Relaxed crystal structures

NiVO4 (C2/m), relaxed in HSE06:
{"group": "C2/m", "cell": {"a": 11.324, "b": 3.649, "c": 6.705, "beta": 106.17}, "sites": [["Ni", "4i", 0.2064, 0, 0.3153], ["V", "4i", 0.105, 0, 0.7479], ["O", "4i", 0.0482, 0, 0.3387], ["O", "4i", 0.1409, 0, 0.9953], ["O", "4i", 0.2589, 0, 0.6497], ["O", "4i", 0.3658, 0, 0.3051]]}

AgV2O6 (P-1), relaxed in r2SCAN:
{"group": "P-1", "cell": {"a": 3.588, "b": 4.985, "c": 6.677, "alpha": 69.18, "beta": 87.1, "gamma": 69.72}, "sites": [["Ag", "1a", 0, 0, 0], ["V", "2i", 0.1712, 0.6275, 0.6398], ["O", "2i", 0.0142, 0.9533, 0.6991], ["O", "2i", 0.3109, 0.3908, 0.4337], ["O", "2i", 0.2815, 0.3469, 0.8779]]}

CrVO4 (Cmcm), relaxed in r2SCAN:
{"group": "Cmcm", "cell": {"a": 5.568, "b": 8.24, "c": 5.986}, "sites": [["Cr", "4a", 0, 0, 0], ["V", "4c", 0, 0.3559, 0.25], ["O", "8f", 0, 0.2355, 0.0291], ["O", "8g", 0.2652, 0.4789, 0.25]]}
